Relaxed point defects in LaVO4 (I41/amd)

Each is one defect in a periodic cell, named by the atoms that it adds and removes. Nearby atoms may have rearranged, and its site needn't be the most stable one. Unless it was free, the lattice is the bulk crystal's, which may come from another functional.

One interstitial H atom (HLa8O32V8, charge +1), loosely relaxed in r2SCAN:
49
Lattice="0 7.4678 -6.5432 7.4678 0 -6.5432 -7.4678 0 -6.5432" pbc="T T T"
O -1.296 5.531 -16.66
O 1.346 5.663 -16.673
V 0.026 5.598 -15.568
O -3.667 6.933 -15.025
O 3.824 6.936 -15.008
O 0.088 4.269 -14.469
O -0.036 6.938 -14.487
La 0 1.881 -13.98
V -3.694 5.608 -13.922
V 3.78 5.609 -13.915
O -5.018 5.648 -12.823
O -2.37 5.568 -12.823
O 5.111 5.568 -12.821
O 2.455 5.661 -12.817
La 0.037 5.609 -12.297
O -0.533 0.501 -11.668
O 0.092 3.178 -11.738
H -1.536 0.418 -11.6
O -3.816 3.19 -11.176
O 3.698 3.178 -11.179
V -0.067 1.937 -10.597
La -3.689 5.6 -10.639
La 3.761 5.583 -10.644
O -1.278 5.561 -10.1
O 1.359 5.647 -10.11
O 1.284 1.745 -9.603
O -1.326 2.144 -9.505
La -3.758 1.873 -8.988
La 3.747 1.866 -9.008
V 0.044 5.604 -9.005
O -3.744 4.272 -8.457
O 3.722 4.274 -8.467
O 0.105 4.255 -7.927
O 0.013 6.918 -7.886
La 0.013 1.848 -7.331
O -5.094 1.801 -6.808
O 2.436 1.754 -6.808
O -2.424 1.876 -6.832
O 5.081 2.029 -6.848
La 0.062 5.504 -5.757
V -3.745 1.85 -5.729
V 3.778 1.89 -5.74
O -0.026 0.515 -5.2
O 0.039 3.155 -5.207
O 4.092 0.551 -4.675
O -3.708 0.536 -4.627
V 0.007 1.832 -4.107
O 1.336 1.802 -3.019
O -1.315 1.874 -3.011

One interstitial H atom (HLa8O32V8, atomic moments summing to 0.9 μB), loosely relaxed in r2SCAN:
49
Lattice="0 7.4678 -6.5432 7.4678 0 -6.5432 -7.4678 0 -6.5432" pbc="T T T"
O -1.31 5.546 -16.666
O 1.345 5.675 -16.68
V 0.02 5.604 -15.578
O -3.677 6.923 -15.024
O 3.818 6.929 -15.005
O 0.083 4.265 -14.508
O -0.035 6.907 -14.468
La 0 1.888 -13.982
V -3.704 5.608 -13.918
V 3.774 5.608 -13.909
O -5.03 5.649 -12.822
O -2.381 5.571 -12.822
O 5.104 5.566 -12.818
O 2.449 5.661 -12.815
La 0.028 5.58 -12.301
O 0.092 3.207 -11.871
O -0.502 0.516 -11.713
H -1.486 0.433 -11.612
O -3.784 3.199 -11.171
O 3.675 3.184 -11.182
V 0.015 2.002 -10.605
La -3.699 5.6 -10.639
La 3.752 5.584 -10.643
O -1.297 5.561 -10.099
O 1.355 5.633 -10.108
O 1.339 1.804 -9.459
O -1.327 1.98 -9.42
La -3.666 1.869 -8.985
La 3.706 1.867 -9.002
V 0.032 5.611 -9.009
O -3.75 4.28 -8.453
O 3.717 4.279 -8.463
O 0.081 4.281 -7.922
O 0.008 6.924 -7.897
La -0.005 1.841 -7.369
O 5.064 2.014 -6.864
O -5.085 1.782 -6.818
O 2.424 1.766 -6.778
O -2.422 1.87 -6.785
La 0.05 5.527 -5.754
V -3.761 1.844 -5.721
V 3.775 1.893 -5.739
O -0.015 0.502 -5.193
O 0.046 3.171 -5.206
O 4.04 0.545 -4.68
O -3.731 0.526 -4.617
V 0.021 1.835 -4.116
O 1.362 1.803 -3.04
O -1.313 1.873 -3.03
